Relaxed surfaces of Ti6C (P-31m)

Miller indices refer to the conventional cell with roughly a = 5.2 Å, c = 4.8 Å. A slab's termination, or an adsorbate's site, needn't be the most stable one. Unless it was free, the lattice is the bulk crystal's, which may come from another functional.

A (10-10) slab (3 C and 18 Ti atoms), relaxed in r2SCAN:
21
Lattice="4.8236 0 0 0 5.1483 0 0 0 26.5419" pbc="T T F"
Ti 1.174 1.067 7.443
Ti 3.65 4.081 7.443
C 0 0 8.705
Ti 3.558 1.701 8.884
Ti 1.266 3.448 8.884
Ti 1.207 0.849 10.275
Ti 3.617 4.3 10.275
Ti 3.552 1.728 11.81
Ti 1.272 3.421 11.81
Ti 1.236 0.882 13.271
C 0 2.574 13.271
Ti 3.587 4.266 13.271
Ti 3.552 1.728 14.732
Ti 1.272 3.421 14.732
Ti 1.207 0.849 16.267
Ti 3.617 4.3 16.267
Ti 3.558 1.701 17.658
Ti 1.266 3.448 17.658
C 0 0 17.837
Ti 1.174 1.067 19.099
Ti 3.65 4.081 19.099

A (0001) slab (3 C and 18 Ti atoms), relaxed in r2SCAN:
21
Lattice="5.1483 0 0 -2.5741 4.4585 0 0 0 26.8583" pbc="T T F"
Ti 3.498 0 7.412
Ti 0.825 1.429 7.412
Ti -1.749 3.029 7.412
C 0 0 8.638
Ti 1.705 0 9.841
Ti -0.852 1.476 9.841
Ti 1.722 2.982 9.841
Ti 3.456 0 12.194
Ti 0.846 1.465 12.194
Ti -1.728 2.993 12.194
C 0 0 13.429
Ti 1.692 0 14.665
Ti -0.846 1.465 14.665
Ti 1.728 2.993 14.665
Ti 3.444 0 17.017
Ti 0.852 1.476 17.017
Ti -1.722 2.982 17.017
C 0 0 18.22
Ti 1.65 0 19.446
Ti -0.825 1.429 19.446
Ti 1.749 3.029 19.446

A (2-1-11) slab (5 C and 30 Ti atoms), relaxed in r2SCAN:
35
Lattice="7.0549 0 0 1.4196 6.9106 0 0 0 24.164" pbc="T T F"
C 1.897 1.547 7.397
Ti 3.945 1.34 7.46
Ti 2.106 3.595 7.46
Ti 7.338 5.984 7.484
Ti 6.908 1.672 7.819
Ti 4.969 4.052 7.82
Ti 3.028 6.43 7.819
Ti 2.11 1.721 9.624
Ti 7.289 4.072 9.605
Ti 5.455 6.321 9.605
C 5.173 4.218 9.832
Ti 4.945 2.131 9.959
Ti 3.083 4.415 9.959
Ti 8.242 6.721 10.017
Ti 7.298 2.084 11.93
Ti 5.422 4.422 11.889
Ti 3.51 6.73 11.93
C 0 0 12.082
Ti 4.965 0.181 12.234
Ti 1.176 4.827 12.234
Ti 3.052 2.489 12.275
Ti 0.233 0.19 14.147
Ti 5.392 2.496 14.205
Ti 3.53 4.779 14.205
C 3.302 2.692 14.332
Ti 6.364 5.19 14.54
Ti 3.02 0.59 14.559
Ti 1.185 2.839 14.559
Ti 5.446 0.481 16.345
Ti 3.506 2.859 16.344
Ti 1.567 5.238 16.345
Ti 1.136 0.926 16.68
Ti 6.368 3.316 16.704
Ti 4.53 5.571 16.704
C 6.577 5.363 16.767

A (11-21) slab (10 C and 60 Ti atoms), relaxed in r2SCAN:
70
Lattice="7.0549 0 0 -2.8392 13.8212 0 0 0 26.0549" pbc="T T F"
Ti 3.23 1.235 8.325
Ti 5.158 3.572 8.347
Ti 1.959 7.966 8.442
Ti 3.774 10.251 8.415
Ti -1.556 12.798 8.418
Ti -0.018 5.785 8.464
Ti 0.574 1.934 8.637
Ti 2.457 12.852 8.577
Ti 0.806 10.617 8.712
Ti 2.408 3.999 8.785
Ti 4.268 6.213 8.927
Ti -1.02 8.374 8.885
C 6.775 0.206 9.044
C 3.836 2.701 9.639
C 2.319 9.538 9.656
Ti 5.325 1.39 10.299
Ti -1.352 10.733 10.505
Ti 0.419 12.973 10.454
Ti 0.077 3.884 10.557
Ti 1.923 6.074 10.614
Ti 3.823 8.419 10.607
Ti 2.305 2.034 10.928
Ti 2.669 11.184 10.902
Ti 4.177 4.26 11.009
Ti 0.843 8.873 10.985
Ti -2.413 13.456 10.956
Ti -0.987 6.578 11.076
C -0.958 12.276 11.903
C 0.479 5.377 11.992
Ti 0.018 1.855 12.737
Ti 2.384 13.412 12.748
Ti 1.948 4.164 12.837
Ti 0.514 11.088 12.777
Ti 3.855 6.476 12.855
Ti -1.343 8.774 12.863
Ti 2.24 0.061 13.199
Ti 4.146 2.373 13.218
Ti 4.598 11.583 13.192
Ti 6.076 4.681 13.318
Ti 0.871 6.946 13.307
Ti 2.741 9.27 13.278
C 5.615 1.16 14.063
C 4.213 8.081 14.152
Ti 1.917 2.276 15.046
Ti -2.813 13.779 14.979
Ti 3.789 4.502 15.127
Ti -1.387 6.902 15.099
Ti 2.412 11.485 15.07
Ti 0.586 9.174 15.152
Ti 4.172 0.463 15.441
Ti -0.568 11.938 15.448
Ti 6.017 2.653 15.497
Ti 2.836 7.385 15.601
Ti 4.607 9.624 15.55
Ti 0.769 5.146 15.756
C 2.259 3.835 16.416
C 0.936 10.82 16.399
C -0.681 6.33 17.011
Ti 1.826 0.323 17.128
Ti 4.275 11.983 17.17
Ti 3.687 2.537 17.27
Ti 2.449 9.74 17.343
Ti 5.521 4.603 17.418
Ti 0.798 7.505 17.478
Ti 6.112 0.751 17.591
Ti 4.811 7.559 17.637
Ti -0.519 10.107 17.64
Ti 1.296 12.392 17.613
Ti 0.936 2.964 17.708
Ti 2.864 5.302 17.73

A (10-10) slab (2 C and 12 Ti atoms), relaxed in RPBE:
14
Lattice="4.8748 0 0 0 5.1985 0 0 0 22.1504" pbc="T T F"
Ti 1.178 1.065 7.442
Ti 3.697 4.134 7.442
C 0 0 8.732
Ti 3.604 1.715 8.886
Ti 1.271 3.484 8.886
Ti 1.232 0.854 10.298
Ti 3.643 4.344 10.298
Ti 3.643 1.745 11.852
Ti 1.232 3.454 11.852
Ti 1.271 0.885 13.265
Ti 3.604 4.314 13.265
C 0 2.599 13.418
Ti 3.697 1.535 14.709
Ti 1.178 3.664 14.709

A (10-10) slab with H added as an adsorbate (4 C, 1 H and 24 Ti atoms), relaxed in RPBE with the first 14 atoms held:
29
Lattice="4.8748 5.1985 0 -4.8748 5.1985 0 0 0 22.1504" pbc="T T F"
Ti -1.178 4.134 6.192
Ti 3.697 4.134 6.192
Ti -3.697 6.263 6.192
Ti 1.178 6.263 6.192
C 0 0 7.482
C 0 5.199 7.482
Ti -1.271 1.715 7.636
Ti 1.271 3.484 7.636
Ti -1.271 6.913 7.636
Ti 1.271 8.682 7.636
Ti -1.232 4.344 9.048
Ti 3.643 4.344 9.048
Ti -3.643 6.053 9.048
Ti 1.232 6.053 9.048
Ti -1.225 1.739 10.601
Ti 1.225 3.459 10.601
Ti -1.234 6.945 10.594
Ti 1.234 8.65 10.594
Ti 3.606 4.317 12.01
Ti 1.269 6.08 12.01
Ti -1.29 4.292 12.068
Ti -3.585 6.105 12.068
C 0 7.798 12.142
C 0 2.599 12.161
H -2.437 5.199 13.435
Ti -1.195 1.538 13.456
Ti 1.195 3.66 13.456
Ti -1.146 6.772 13.461
Ti 1.146 8.824 13.461

A (10-10) slab with H added as an adsorbate (4 C, 1 H and 24 Ti atoms), relaxed in RPBE with the first 14 atoms held:
29
Lattice="4.8748 5.1985 0 -4.8748 5.1985 0 0 0 22.1504" pbc="T T F"
Ti -1.178 4.134 6.192
Ti 3.697 4.134 6.192
Ti -3.697 6.263 6.192
Ti 1.178 6.263 6.192
C 0 0 7.482
C 0 5.199 7.482
Ti -1.271 1.715 7.636
Ti 1.271 3.484 7.636
Ti -1.271 6.913 7.636
Ti 1.271 8.682 7.636
Ti -1.232 4.344 9.048
Ti 3.643 4.344 9.048
Ti -3.643 6.053 9.048
Ti 1.232 6.053 9.048
Ti -1.222 1.734 10.6
Ti 1.22 3.447 10.615
Ti -1.245 6.947 10.597
Ti 1.235 8.669 10.598
Ti -1.268 4.328 12.022
Ti 3.615 4.323 12.013
Ti 1.265 6.077 11.976
Ti -3.58 6.13 12.137
C -0.001 7.801 12.14
C -0.032 2.603 12.191
Ti -1.28 1.551 13.446
Ti 1.172 3.666 13.469
Ti -1.134 6.735 13.465
Ti 1.188 8.797 13.451
H -3.063 6.996 13.882
